Relaxed structures from a DFT study of an O vacancy near the interface of amorphous SiO2 on amorphous InGaZnO4 (model 2)

They can include metastable forms and reference structures, such as a clean host or a free molecule. Learned potentials proposed many of the starting structures, and made any amorphous part.

A reaction's end (Ga20H3In20NO149Si35Zn20), relaxed in r2SCAN:
248
Lattice="11 0 0 0 11 0 0 0 26.7144" pbc="T T T"
O 6.981 1.397 0.109
In 8.386 5.728 0.079
In 0.01 9.019 0.087
O 3.539 9.065 0.125
Zn 9.012 1.126 0.231
O 7.246 3.897 0.497
Zn 10.714 3.48 0.633
O 6.723 6.881 0.737
O 6.818 9.458 0.91
Zn 5.902 0.141 0.99
O 9.752 10.527 1.001
Ga 2.553 10.522 1.108
Zn 2.689 7.575 1.246
O 9.756 7.802 1.318
Zn 2.34 2.548 1.735
O 3.972 6.246 1.689
O 4.236 0.034 1.803
O 9.513 2.378 1.781
O 1.466 9.166 1.814
O 1 4.065 2.026
O 9.062 5.306 2.085
O 1.624 0.842 2.159
In 8.504 9.214 2.282
Zn 10.714 6.524 2.354
Zn 10.557 0.722 2.454
In 7.881 3.42 2.58
In 5.731 6.659 2.596
O 3.541 3.332 2.945
O 1.494 6.826 2.941
In 2.848 5.246 3.192
O 6.591 1.986 3.356
O 7.475 7.629 3.463
Ga 4.56 10.257 3.479
O 8.933 10.814 3.546
O 6.745 5.056 3.642
Ga 1.625 8.579 3.645
O 3.529 8.75 3.714
In 0.062 3.613 3.823
Ga 8.49 5.964 3.835
O 6.362 10.179 3.763
Zn 4.808 2.393 4.017
O 0.156 1.634 4.247
Zn 1.91 0.822 4.272
Ga 7.353 0.662 4.435
O 9.133 4.056 4.4
O 4.437 6.259 4.417
O 10.073 6.708 4.416
O 3.852 0.626 4.495
O 0.907 10.008 4.616
O 1.543 4.643 5.081
Zn 6.879 8.673 5.124
Zn 10.076 0.094 5.158
Ga 5.723 5.141 5.333
Ga 3.713 7.716 5.459
O 1.784 7.777 5.548
O 4.556 3.644 5.587
O 8.621 1.345 5.652
O 5.023 9.016 5.968
Ga 2.76 3.618 6.139
In 0.237 6.336 6.13
O 6.638 6.732 6.128
O 8.305 9.568 6.1
O 6.167 0.967 6.237
O 2.351 1.802 6.282
In 9.021 3.25 6.417
O 7.028 4.225 6.414
In 4.293 0.079 6.52
Ga 1.079 9.482 6.465
O 10.978 10.975 6.932
O 3.969 6.673 7.031
O 9.538 5.312 7.118
Zn 7.85 0.39 7.294
Zn 6.142 2.687 7.277
Ga 7.722 5.796 7.33
O 2.68 9.888 7.263
Ga 0.88 1.489 7.418
O 10.88 3.027 7.413
O 10.857 8.322 7.443
Zn 5.556 7.752 7.498
Ga 9.035 8.839 7.585
O 2.798 4.119 7.898
O 8.036 2.276 8.132
O 1.054 6.098 8.185
Ga 2.958 5.959 8.364
O 8.184 7.404 8.361
O 4.404 0.631 8.59
Zn 10.991 4.507 8.677
O 8.361 10.13 8.787
Zn 3.326 2.511 8.872
O 5.39 3.072 9.008
O 1.651 1.442 9.093
O 7.178 5.245 9.076
O 5.402 8.754 9.053
Ga 0.647 7.824 9.231
In 3.519 9.726 9.179
O 2.559 7.754 9.541
Ga 8.592 2.711 9.81
O 4.155 5.766 9.809
Ga 8.696 6.183 9.826
Ga 5.637 4.653 9.928
O 0.498 9.587 10.034
Zn 9.825 10.577 10.015
O 9.484 4.394 10.148
O 9.947 1.513 10.179
O 10.308 7.085 10.237
In 7.014 8.954 10.308
In 5.258 1.35 10.434
Ga 0.681 2.001 10.527
O 1.03 3.822 10.831
O 3.674 2.652 10.853
O 7.343 2.176 11.094
Ga 3.683 7.096 11.126
O 3.478 10.614 11.062
O 7.862 7.129 11.192
O 6.091 10.639 11.315
O 8.724 9.747 11.521
Ga 2.726 3.93 11.665
O 5.886 4.758 11.761
In 1.553 10.129 11.752
Zn 10.574 4.688 11.913
O 5.29 7.883 11.858
O 0.905 1.118 12.111
O 2.969 5.704 12.23
In 9.637 7.957 12.261
O 2.694 8.284 12.268
In 7.649 0.424 12.419
Zn 6.915 3.407 12.67
O 10.763 6.315 12.85
In 6.662 6.434 12.791
In 4.386 9.662 12.754
Zn 1.444 7.08 13.178
O 0.296 9.069 13.315
O 2.571 3.449 13.438
O 6.207 1.83 13.467
O 8.058 4.759 13.537
O 10.323 3.488 13.608
O 8.993 0.739 13.847
O 8.14 7.6 13.848
O 2.437 10.488 13.812
In 0.933 2.125 13.902
O 5.573 10.484 14.205
In 3.441 5.121 14.264
O 5.238 6.286 14.427
Si 1.131 9.862 14.504
Si 9.16 4.127 14.579
Si 5.614 1.007 14.744
O 0.166 0.088 15.003
Si 9.523 0.001 15.149
O 2.134 6.536 15.065
O 4.167 1.607 15.177
O 8.957 9.514 15.344
O 8.293 3.051 15.433
Si 8.143 8.132 15.377
O 1.641 2.489 15.742
O 9.837 5.052 15.746
Si 5.268 7.279 15.749
O 3.974 8.249 15.726
O 6.575 8.192 15.815
O 1.4 8.931 15.788
O 6.594 1.166 16.041
Si 3.177 2.456 16.11
Si 2.457 7.757 16.109
O 3.859 4.041 16.157
O 9.186 0.81 16.497
Si 7.978 1.877 16.493
O 8.838 7.259 16.528
O 5.11 6.248 16.988
Si 9.401 5.861 17.09
Si 4.656 4.77 17.436
O 3.244 1.972 17.634
O 2.397 7.412 17.668
O 5.928 3.894 17.808
O 8.249 5.081 17.919
O 7.974 2.436 18.008
O 10.584 6.182 18.142
O 0.798 0.826 18.402
Si 7.393 3.85 18.505
O 3.682 4.842 18.694
Si 2.14 1.725 18.776
O 1.544 3.124 19.319
Si 2.159 7.741 19.27
O 10.025 9.83 19.283
O 2.51 9.317 19.483
Si 10.877 0.201 19.589
Si 0.111 6.628 19.635
O 3.06 0.906 19.836
O 7.307 3.888 20.112
O 3.331 6.988 20.113
Si 3.801 5.461 20.196
O 9.821 1.21 20.315
O 9.961 7.503 20.432
O 0.367 5.218 20.466
Si 2.495 10.556 20.527
Si 9.434 9.023 20.608
Si 1.382 3.965 20.689
O 5.303 5.433 20.731
O 0.945 10.897 20.792
O 7.828 9.014 20.948
O 2.824 4.575 21.126
Si 6.476 4.518 21.353
Si 9.375 0.641 21.78
O 0.979 2.876 21.809
O 7.761 0.516 21.898
O 9.871 10.045 21.851
O 3.251 10.367 21.914
N 1.35 8.084 22.114
O 5.796 3.337 22.225
O 7.404 5.473 22.233
Si 7.304 9.963 22.199
O 5.712 9.803 22.284
H 0.853 7.301 22.526
H 2.294 8.017 22.478
H 0.94 8.91 22.544
O 10.008 1.567 22.938
Si 4.456 10.563 22.952
Si 0.459 2.254 23.191
O 4.898 1.085 23.255
O 9.662 4.947 23.411
O 8.895 7.368 23.379
Si 8.308 5.852 23.512
Si 5.284 2.618 23.561
O 7.888 9.687 23.696
O 1.352 1.171 24.027
O 3.918 3.294 24.172
O 0.513 3.452 24.267
O 0.964 5.977 24.311
O 3.94 9.894 24.327
Si 8.91 8.635 24.392
Si 10.802 4.859 24.528
O 6.439 2.784 24.705
O 3.234 7.342 24.806
O 10.35 9.141 24.846
O 7.574 5.61 24.901
Si 2.089 6.356 25.419
Si 4.028 8.66 25.362
O 5.607 8.309 25.454
Si 1.193 1.245 25.658
Si 3.462 3.482 25.709
O 8.187 8.157 25.793
O 2.792 4.939 25.918
O 10.242 4.886 26.067
O 10.774 1.807 26.201
O 2.366 2.342 26.255
Si 6.369 2.86 26.332
O 1.535 10.79 26.268
O 4.767 3.128 26.646
O 1.331 7.13 26.614
Si 6.763 8.231 26.55

A reaction's end (Ga20H3In20NO149Si35Zn20), relaxed in r2SCAN:
248
Lattice="11 0 0 0 11 0 0 0 26.7144" pbc="T T T"
In 10.924 9.035 0.032
O 6.936 1.469 0.121
In 8.384 5.799 0.104
O 3.444 9.017 0.146
Zn 8.981 1.169 0.225
O 7.209 3.967 0.544
Zn 10.695 3.517 0.616
O 6.692 6.922 0.749
Zn 5.844 0.194 0.945
O 6.72 9.49 0.895
O 9.686 10.543 0.971
Ga 2.493 10.489 1.115
Zn 2.59 7.523 1.224
O 9.665 7.795 1.256
Zn 2.322 2.53 1.741
O 3.926 6.237 1.685
O 4.189 0.029 1.776
O 9.502 2.398 1.778
O 1.378 9.153 1.817
O 0.995 4.056 2.009
O 9.069 5.323 2.096
O 1.587 0.829 2.159
In 8.428 9.239 2.248
Zn 10.527 0.72 2.446
Zn 10.669 6.593 2.356
In 7.873 3.44 2.587
In 5.693 6.661 2.589
O 1.461 6.821 2.937
O 3.508 3.314 2.968
In 2.824 5.236 3.193
O 6.587 1.998 3.36
Ga 4.554 10.259 3.447
O 7.45 7.642 3.451
O 8.928 10.81 3.535
O 6.738 5.07 3.639
Ga 1.616 8.582 3.64
O 3.523 8.753 3.699
O 6.357 10.189 3.746
In 0.048 3.614 3.8
Ga 8.474 5.985 3.84
Zn 4.804 2.395 4.02
O 0.148 1.641 4.249
Zn 1.904 0.829 4.267
Ga 7.35 0.671 4.432
O 9.132 4.071 4.404
O 4.43 6.256 4.412
O 10.051 6.744 4.425
O 3.851 0.621 4.48
O 0.912 10.012 4.622
Zn 10.079 0.087 5.15
O 1.537 4.641 5.078
Zn 6.884 8.684 5.114
Ga 5.726 5.143 5.334
Ga 3.718 7.717 5.452
O 1.792 7.774 5.536
O 8.63 1.345 5.645
O 4.561 3.647 5.589
O 5.032 9.012 5.961
Ga 2.763 3.62 6.136
In 0.245 6.336 6.118
O 6.657 6.73 6.12
O 8.309 9.572 6.103
O 6.178 0.962 6.222
O 2.364 1.799 6.276
In 9.041 3.244 6.415
O 7.042 4.223 6.407
In 4.301 0.077 6.502
Ga 1.092 9.483 6.465
O 10.984 10.971 6.931
O 3.988 6.67 7.022
O 9.562 5.305 7.117
Zn 7.869 0.384 7.289
Zn 6.165 2.68 7.264
Ga 7.746 5.793 7.319
O 2.697 9.881 7.262
Ga 0.894 1.481 7.414
O 10.9 3.022 7.415
O 10.877 8.315 7.434
Zn 5.577 7.746 7.487
Ga 9.058 8.838 7.579
O 2.824 4.111 7.9
O 8.055 2.265 8.132
O 1.085 6.092 8.173
Ga 2.993 5.952 8.365
O 8.221 7.396 8.353
O 4.446 0.615 8.578
Zn 0.02 4.503 8.674
O 8.384 10.122 8.79
Zn 3.366 2.491 8.854
O 5.432 3.059 9.004
O 1.688 1.427 9.078
O 7.224 5.236 9.065
O 5.439 8.72 9.062
Ga 0.685 7.809 9.215
In 3.568 9.709 9.166
O 2.599 7.736 9.54
Ga 8.618 2.69 9.814
O 4.212 5.756 9.802
Ga 8.743 6.17 9.81
Ga 5.692 4.639 9.923
O 0.518 9.566 10.021
Zn 9.846 10.571 10.027
O 9.987 1.503 10.143
O 9.515 4.375 10.159
O 10.36 7.057 10.229
In 7.058 8.952 10.307
In 5.312 1.341 10.422
Ga 0.713 1.99 10.506
O 3.709 2.622 10.832
O 1.061 3.807 10.835
O 7.391 2.146 11.118
Ga 3.756 7.081 11.124
O 3.533 10.574 11.059
O 7.93 7.13 11.179
O 6.124 10.629 11.312
O 8.754 9.743 11.535
Ga 2.764 3.9 11.642
O 5.988 4.735 11.746
In 1.604 10.11 11.714
Zn 10.597 4.662 11.931
O 5.355 7.862 11.886
O 0.924 1.092 12.083
O 3.042 5.667 12.22
In 9.717 7.955 12.241
O 2.748 8.257 12.27
In 7.645 0.381 12.484
Zn 7.021 3.401 12.688
O 10.831 6.299 12.844
In 6.779 6.407 12.772
In 4.433 9.637 12.784
Zn 1.536 6.995 13.136
O 0.332 9.091 13.265
O 2.649 3.387 13.411
O 6.238 1.879 13.517
O 8.171 4.749 13.57
O 10.41 3.485 13.66
O 2.474 10.515 13.772
O 9.016 0.731 13.886
In 0.995 2.087 13.872
O 8.273 7.568 13.861
In 3.566 5.029 14.227
O 5.715 10.498 14.164
O 5.408 6.122 14.389
Si 1.172 9.862 14.453
Si 9.256 4.124 14.643
Si 5.683 1.005 14.772
O 0.207 0.054 15.023
O 2.277 6.471 15.029
O 4.201 1.485 15.235
Si 9.563 10.998 15.186
Si 8.284 8.079 15.398
O 4.161 8.222 15.373
O 9.007 9.51 15.386
O 8.357 3.061 15.483
Si 5.395 7.189 15.644
O 1.673 2.431 15.721
O 1.534 8.887 15.682
O 9.944 5.011 15.849
O 6.713 8.06 15.834
Si 2.672 7.778 15.919
O 6.648 1.18 16.08
Si 3.198 2.365 16.126
O 3.91 3.936 16.129
O 9.232 0.816 16.537
Si 8.03 1.894 16.546
O 9.034 7.255 16.559
O 5.085 6.212 16.896
Si 9.517 5.851 17.189
Si 4.651 4.741 17.389
O 2.883 7.6 17.49
O 3.174 1.87 17.655
O 5.946 3.929 17.811
O 8.291 5.112 17.966
O 7.992 2.474 18.058
O 0.779 0.573 18.337
O 10.637 6.151 18.348
Si 7.396 3.896 18.536
O 3.599 4.798 18.585
Si 1.972 1.659 18.712
H 1.156 8.347 18.936
Si 2.586 8.11 19.001
O 1.249 3.041 19.133
O 9.826 9.625 19.198
O 3.275 9.507 19.505
Si 10.885 10.85 19.503
O 2.808 1.084 19.976
Si 10.591 6.303 20.012
O 3.288 7.003 19.951
O 7.212 3.994 20.135
Si 3.571 5.434 20.079
O 10.006 0.976 20.297
O 9.298 7.285 20.284
O 10.739 4.732 20.497
Si 9.104 8.88 20.502
O 1.013 10.275 20.543
Si 2.604 10.584 20.523
Si 1.056 3.777 20.561
O 4.999 5.272 20.79
O 2.384 4.676 20.873
O 7.532 9.072 20.886
N 0.741 7.066 20.985
H 0.66 8.029 21.273
Si 6.299 4.515 21.375
H 1.329 6.543 21.609
Si 9.402 0.458 21.719
O 0.987 2.647 21.718
O 9.746 9.819 21.737
O 7.777 0.522 21.788
O 3.116 10.564 22.031
O 5.746 3.254 22.228
Si 7.161 10.043 22.164
O 7.141 5.516 22.301
O 5.573 9.951 22.301
O 10.047 1.333 22.905
Si 0.428 2.156 23.142
Si 4.338 10.651 23.06
O 8.688 7.426 23.333
O 9.489 5.016 23.379
O 4.829 1.127 23.479
Si 8.129 5.907 23.526
Si 5.24 2.673 23.63
O 7.786 9.772 23.648
O 1.377 1.2 24.055
O 0.335 3.441 24.094
O 3.885 3.406 24.195
O 0.865 5.954 24.256
Si 8.792 8.694 24.341
Si 10.674 4.854 24.443
O 3.84 9.902 24.389
O 6.411 2.9 24.742
O 3.115 7.342 24.786
O 10.248 9.161 24.791
O 7.484 5.684 24.961
Si 1.961 6.358 25.382
Si 3.925 8.632 25.374
O 5.501 8.274 25.458
Si 1.172 1.261 25.673
Si 3.409 3.538 25.734
O 8.086 8.252 25.76
O 2.67 4.961 25.934
O 10.166 4.858 26.005
O 10.752 1.842 26.184
O 2.343 2.36 26.265
O 1.478 10.796 26.278
Si 6.33 2.945 26.368
Si 6.676 8.256 26.538
O 1.209 7.139 26.58
O 4.72 3.204 26.672

A reaction's end (Ga20H3In20NO149Si35Zn20), relaxed in r2SCAN:
248
Lattice="11 0 0 0 11 0 0 0 26.7144" pbc="T T T"
O 6.981 1.397 0.11
In 8.386 5.727 0.078
In 0.01 9.02 0.087
O 3.54 9.066 0.125
Zn 9.012 1.126 0.231
O 7.247 3.897 0.497
Zn 10.715 3.48 0.633
O 6.724 6.88 0.737
O 6.818 9.457 0.91
Zn 5.902 0.14 0.989
O 9.752 10.528 1.001
Ga 2.553 10.523 1.107
Zn 2.69 7.576 1.246
O 9.758 7.803 1.318
Zn 2.341 2.549 1.735
O 3.973 6.247 1.689
O 4.236 0.035 1.803
O 9.514 2.379 1.781
O 1.467 9.167 1.814
O 1.001 4.066 2.026
O 9.062 5.306 2.084
O 1.624 0.843 2.159
In 8.505 9.215 2.282
Zn 10.714 6.524 2.354
Zn 10.557 0.723 2.454
In 7.882 3.42 2.579
In 5.732 6.659 2.595
O 3.541 3.333 2.945
O 1.494 6.827 2.941
In 2.848 5.247 3.192
O 6.591 1.986 3.356
O 7.475 7.63 3.462
Ga 4.56 10.257 3.479
O 8.933 10.814 3.546
O 6.746 5.056 3.641
Ga 1.625 8.58 3.645
O 3.529 8.751 3.714
In 0.062 3.613 3.822
Ga 8.49 5.964 3.835
O 6.362 10.18 3.763
Zn 4.808 2.394 4.017
O 0.156 1.635 4.247
Zn 1.91 0.823 4.272
Ga 7.353 0.662 4.435
O 9.133 4.056 4.399
O 4.437 6.259 4.417
O 10.074 6.708 4.416
O 3.852 0.627 4.495
O 0.907 10.008 4.616
O 1.542 4.643 5.081
Zn 6.879 8.673 5.124
Zn 10.076 0.095 5.158
Ga 5.723 5.141 5.333
Ga 3.713 7.716 5.459
O 1.784 7.777 5.548
O 4.556 3.644 5.587
O 8.621 1.345 5.652
O 5.022 9.017 5.968
Ga 2.76 3.619 6.139
In 0.237 6.336 6.13
O 6.638 6.733 6.129
O 8.304 9.568 6.1
O 6.167 0.967 6.237
O 2.352 1.802 6.283
In 9.021 3.25 6.416
O 7.028 4.225 6.414
In 4.293 0.08 6.52
Ga 1.079 9.482 6.465
O 10.978 10.975 6.932
O 3.968 6.674 7.031
O 9.538 5.312 7.118
Zn 7.85 0.39 7.294
Zn 6.141 2.687 7.277
Ga 7.722 5.796 7.331
O 2.68 9.888 7.263
Ga 0.88 1.489 7.418
O 10.88 3.027 7.412
O 10.856 8.322 7.443
Zn 5.556 7.752 7.498
Ga 9.035 8.838 7.585
O 2.798 4.119 7.898
O 8.036 2.276 8.133
O 1.053 6.098 8.185
Ga 2.958 5.959 8.364
O 8.184 7.404 8.361
O 4.404 0.631 8.59
Zn 10.99 4.507 8.676
O 8.361 10.13 8.787
Zn 3.325 2.512 8.872
O 5.39 3.071 9.008
O 1.651 1.442 9.093
O 7.178 5.245 9.077
O 5.401 8.754 9.053
Ga 0.647 7.824 9.231
In 3.518 9.726 9.179
O 2.558 7.753 9.541
Ga 8.591 2.711 9.81
O 4.155 5.765 9.81
Ga 8.695 6.183 9.827
Ga 5.637 4.653 9.928
O 0.498 9.587 10.034
Zn 9.825 10.577 10.014
O 9.484 4.394 10.148
O 9.946 1.513 10.18
O 10.308 7.085 10.238
In 7.014 8.954 10.308
In 5.258 1.349 10.433
Ga 0.68 2.001 10.528
O 1.03 3.822 10.833
O 3.674 2.652 10.853
O 7.342 2.176 11.094
Ga 3.682 7.095 11.126
O 3.478 10.613 11.063
O 7.862 7.129 11.192
O 6.091 10.638 11.315
O 8.724 9.747 11.521
Ga 2.726 3.93 11.666
O 5.885 4.757 11.761
In 1.552 10.128 11.753
Zn 10.574 4.688 11.913
O 5.289 7.883 11.859
O 0.904 1.117 12.112
O 2.968 5.703 12.231
In 9.637 7.957 12.262
O 2.693 8.283 12.269
In 7.649 0.424 12.419
Zn 6.914 3.407 12.671
In 6.661 6.434 12.791
In 4.385 9.662 12.755
O 10.762 6.315 12.85
Zn 1.443 7.08 13.178
O 0.295 9.069 13.315
O 2.571 3.448 13.439
O 6.207 1.83 13.467
O 8.057 4.758 13.537
O 10.323 3.487 13.609
O 8.992 0.739 13.848
O 8.139 7.599 13.848
O 2.437 10.487 13.813
In 0.933 2.124 13.902
O 5.573 10.483 14.205
In 3.44 5.121 14.265
O 5.237 6.285 14.428
Si 1.131 9.862 14.505
Si 9.159 4.126 14.579
Si 5.614 1.007 14.744
O 0.165 0.087 15.003
Si 9.522 0 15.149
O 2.133 6.535 15.066
O 4.167 1.606 15.178
O 8.957 9.513 15.344
O 8.293 3.05 15.434
Si 8.142 8.131 15.377
O 1.641 2.489 15.743
O 9.837 5.052 15.746
Si 5.267 7.279 15.749
O 3.972 8.249 15.726
O 6.573 8.192 15.815
O 1.399 8.931 15.789
O 6.594 1.165 16.041
Si 3.177 2.455 16.111
Si 2.455 7.756 16.11
O 3.859 4.041 16.157
O 9.186 0.809 16.497
Si 7.978 1.876 16.494
O 8.836 7.258 16.529
O 5.109 6.248 16.988
Si 9.401 5.86 17.09
Si 4.657 4.769 17.436
O 3.245 1.97 17.634
O 2.397 7.411 17.668
O 5.929 3.894 17.807
O 8.25 5.08 17.92
O 7.973 2.434 18.008
O 10.583 6.183 18.142
O 0.797 0.827 18.403
Si 7.393 3.849 18.505
O 3.683 4.841 18.695
Si 2.14 1.724 18.776
O 1.546 3.124 19.32
Si 2.159 7.739 19.27
O 10.025 9.831 19.284
O 2.507 9.316 19.482
Si 10.877 0.201 19.59
Si 0.111 6.628 19.634
O 3.059 0.905 19.836
O 7.307 3.888 20.112
O 3.333 6.989 20.113
Si 3.803 5.462 20.196
O 9.82 1.211 20.316
O 9.962 7.504 20.433
O 0.369 5.218 20.465
Si 2.493 10.554 20.527
Si 9.434 9.023 20.609
Si 1.384 3.965 20.689
O 5.305 5.434 20.731
O 0.945 10.897 20.794
O 7.828 9.015 20.949
O 2.826 4.576 21.127
Si 6.477 4.519 21.353
Si 9.376 0.641 21.782
O 0.98 2.877 21.809
O 7.761 0.516 21.899
O 9.871 10.045 21.852
O 3.252 10.363 21.914
N 1.357 8.08 22.112
O 5.797 3.34 22.226
O 7.407 5.474 22.232
Si 7.304 9.963 22.199
O 5.712 9.804 22.285
H 0.862 7.295 22.523
H 2.301 8.013 22.474
H 0.946 8.904 22.543
O 10.008 1.568 22.938
Si 4.455 10.563 22.952
Si 0.46 2.255 23.191
O 4.896 1.087 23.251
O 9.664 4.947 23.41
O 8.898 7.369 23.379
Si 8.31 5.853 23.511
Si 5.284 2.619 23.56
O 7.887 9.687 23.697
O 1.352 1.172 24.027
O 3.918 3.295 24.172
O 0.514 3.452 24.267
O 0.965 5.978 24.311
O 3.941 9.896 24.328
Si 8.911 8.636 24.392
Si 10.804 4.86 24.528
O 6.439 2.782 24.705
O 3.234 7.344 24.806
O 10.349 9.145 24.847
O 7.576 5.61 24.899
Si 2.089 6.357 25.419
Si 4.029 8.661 25.362
O 5.608 8.309 25.454
Si 1.193 1.246 25.657
Si 3.462 3.483 25.709
O 8.188 8.156 25.793
O 2.794 4.94 25.917
O 10.243 4.886 26.067
O 10.774 1.807 26.2
O 2.366 2.343 26.255
Si 6.369 2.859 26.332
O 1.536 10.791 26.267
O 4.767 3.128 26.646
O 1.332 7.131 26.614
Si 6.764 8.23 26.55

A reaction's end (Ga20H3In20NO149Si35Zn20), relaxed in r2SCAN:
248
Lattice="11 0 0 0 11 0 0 0 26.7144" pbc="T T T"
In 0.028 8.992 0.041
In 8.458 5.78 0.106
O 3.533 9.032 0.073
Zn 9.061 1.135 0.238
O 7.03 1.454 0.167
Zn 10.763 3.485 0.62
O 7.271 3.972 0.595
O 6.775 6.918 0.743
O 6.827 9.486 0.874
Zn 5.929 0.177 0.988
O 9.782 10.51 0.978
Ga 2.574 10.485 1.089
Zn 2.697 7.539 1.203
O 9.749 7.766 1.256
Zn 2.389 2.517 1.732
O 3.99 6.226 1.672
O 4.255 0 1.782
O 9.565 2.385 1.789
O 1.472 9.133 1.785
O 1.053 4.041 2.016
O 1.655 0.813 2.149
O 9.123 5.309 2.112
In 8.511 9.206 2.243
Zn 10.592 0.699 2.44
Zn 10.729 6.54 2.353
In 7.925 3.417 2.608
In 5.752 6.642 2.574
O 3.575 3.316 2.947
O 1.507 6.812 2.932
In 2.861 5.227 3.174
O 6.615 1.984 3.36
O 7.49 7.633 3.449
Ga 4.57 10.246 3.471
O 8.949 10.798 3.523
O 6.773 5.062 3.648
Ga 1.633 8.569 3.627
O 3.533 8.742 3.701
In 0.078 3.595 3.797
Ga 8.51 5.977 3.84
O 6.372 10.174 3.752
Zn 4.834 2.382 4.031
O 0.171 1.619 4.233
Zn 1.924 0.807 4.265
Ga 7.372 0.645 4.419
O 9.162 4.057 4.41
O 4.445 6.252 4.406
O 10.079 6.741 4.427
O 3.865 0.617 4.487
O 0.914 9.996 4.601
Zn 10.084 0.088 5.144
O 1.548 4.633 5.066
Zn 6.884 8.667 5.112
Ga 5.732 5.141 5.326
Ga 3.713 7.708 5.446
O 1.783 7.771 5.542
O 8.624 1.333 5.644
O 4.566 3.641 5.594
O 5.02 9.013 5.948
Ga 2.763 3.61 6.124
In 0.24 6.334 6.128
O 6.636 6.735 6.129
O 8.3 9.565 6.097
O 6.159 0.97 6.243
O 2.354 1.794 6.275
In 9.014 3.242 6.411
O 7.031 4.227 6.413
In 4.291 0.075 6.52
Ga 1.079 9.473 6.456
O 10.984 10.973 6.918
O 3.954 6.679 7.032
O 9.533 5.314 7.119
Zn 7.834 0.391 7.289
Zn 6.119 2.696 7.276
Ga 7.716 5.797 7.334
O 2.677 9.883 7.257
Ga 0.879 1.49 7.409
O 10.87 3.023 7.405
Zn 5.545 7.759 7.484
O 10.854 8.331 7.46
Ga 9.03 8.843 7.584
O 2.774 4.119 7.879
O 8.016 2.283 8.126
O 1.038 6.108 8.194
Ga 2.934 5.951 8.351
O 8.182 7.406 8.368
O 4.375 0.64 8.592
Zn 10.955 4.519 8.655
O 8.351 10.135 8.783
Zn 3.294 2.534 8.89
O 5.347 3.086 9.001
O 5.392 8.782 9.023
O 1.627 1.457 9.096
O 7.138 5.26 9.078
In 3.5 9.733 9.179
Ga 0.619 7.832 9.255
O 2.527 7.784 9.573
Ga 8.564 2.727 9.805
O 4.085 5.765 9.818
Ga 8.664 6.187 9.838
Ga 5.584 4.673 9.914
Zn 9.805 10.59 10.019
O 9.463 4.407 10.135
O 0.461 9.586 10.081
O 9.915 1.527 10.186
O 10.29 7.07 10.266
In 6.99 8.951 10.295
In 5.219 1.354 10.432
Ga 0.651 2.026 10.524
O 1.021 3.84 10.845
O 3.648 2.669 10.884
O 7.296 2.186 11.071
Ga 3.607 7.107 11.141
O 3.443 10.623 11.061
O 7.825 7.131 11.203
O 6.066 10.636 11.303
O 8.701 9.743 11.52
Ga 2.712 3.953 11.709
O 5.797 4.779 11.748
O 5.241 7.891 11.81
In 1.524 10.149 11.789
Zn 10.589 4.752 11.892
O 0.869 1.137 12.107
O 2.92 5.737 12.259
In 9.592 7.957 12.28
O 2.662 8.305 12.33
In 7.634 0.441 12.38
Zn 6.781 3.398 12.638
In 4.37 9.666 12.726
In 6.576 6.451 12.79
O 10.755 6.348 12.895
Zn 1.365 7.223 13.335
O 6.15 1.784 13.425
O 0.282 9.066 13.416
O 2.476 3.535 13.49
O 10.217 3.493 13.53
O 7.932 4.757 13.482
O 8.963 0.744 13.816
O 2.4 10.541 13.818
In 0.841 2.169 13.88
O 8.076 7.601 13.851
O 5.507 10.448 14.22
In 3.285 5.266 14.32
O 5.113 6.422 14.424
Si 9.032 4.094 14.493
Si 1.119 9.933 14.562
Si 5.543 0.985 14.713
O 0.112 0.145 15.002
Si 9.474 0.017 15.13
O 4.097 1.616 15.099
O 8.175 3.001 15.332
O 2.098 6.683 15.333
O 8.918 9.528 15.321
Si 8.116 8.14 15.378
O 1.563 2.487 15.724
O 9.676 5.014 15.666
Si 5.231 7.307 15.814
O 6.571 8.172 15.88
O 1.423 9.102 15.901
O 6.501 1.153 16.025
Si 3.116 2.485 16.017
O 3.99 8.33 15.967
O 3.796 4.068 16.074
Si 7.889 1.873 16.448
Si 2.45 7.944 16.355
O 9.105 0.817 16.475
O 8.88 7.281 16.503
Si 9.164 5.779 16.997
O 5.097 6.183 16.979
Si 4.548 4.733 17.41
O 3.239 2.071 17.558
O 7.842 5.115 17.655
O 7.897 2.477 17.944
O 5.704 3.759 17.906
O 2.34 7.877 17.974
O 10.236 5.788 18.178
O 0.943 0.809 18.331
Si 7.227 3.847 18.447
O 3.516 4.884 18.618
Si 2.138 1.886 18.707
O 1.406 3.228 19.224
O 10.209 9.734 19.207
H 1.191 6.433 19.277
Si 0.089 0.089 19.512
Si 2.788 8.211 19.54
Si 10.819 6.185 19.63
O 3.415 9.716 19.554
O 3.114 1.345 19.886
O 3.857 7.07 19.945
O 7.331 3.95 20.055
Si 3.75 5.477 20.116
O 10.064 1.114 20.257
O 9.941 7.378 20.329
Si 9.545 8.937 20.51
Si 2.862 10.898 20.529
O 10.903 4.881 20.624
O 1.248 10.756 20.618
Si 1.233 3.941 20.669
O 5.132 5.063 20.786
N 1.698 8.134 20.847
O 7.937 8.995 20.856
O 2.511 4.907 20.989
H 1.272 8.921 21.304
Si 6.468 4.394 21.363
H 1.744 7.329 21.452
Si 9.549 0.543 21.694
O 10.055 9.945 21.741
O 7.929 0.469 21.754
O 1.177 2.77 21.784
O 3.455 10.911 22.001
Si 7.401 9.95 22.094
O 5.991 3.12 22.248
O 5.799 9.835 22.204
O 7.291 5.43 22.272
O 10.144 1.47 22.866
Si 4.64 10.616 23.028
Si 0.559 2.209 23.159
O 8.845 7.337 23.336
O 9.589 4.907 23.419
Si 8.248 5.83 23.523
O 5.28 0.975 23.624
O 7.992 9.704 23.592
Si 5.489 2.571 23.668
O 1.443 1.17 24.044
O 4.057 3.216 24.168
O 0.504 3.44 24.187
O 3.972 9.796 24.236
O 0.94 5.961 24.26
Si 8.939 8.613 24.335
Si 10.781 4.838 24.482
O 6.604 2.938 24.794
O 3.234 7.296 24.764
O 10.396 9.064 24.795
O 7.574 5.659 24.953
Si 4.034 8.604 25.317
Si 2.081 6.315 25.36
O 5.613 8.264 25.438
Si 1.246 1.236 25.663
Si 3.528 3.454 25.683
O 8.192 8.223 25.747
O 2.809 4.894 25.828
O 10.259 4.857 26.04
O 10.829 1.812 26.197
O 2.436 2.316 26.25
O 1.552 10.77 26.261
Si 6.434 2.93 26.408
Si 6.779 8.248 26.523
O 1.343 7.076 26.581
O 4.815 3.152 26.664
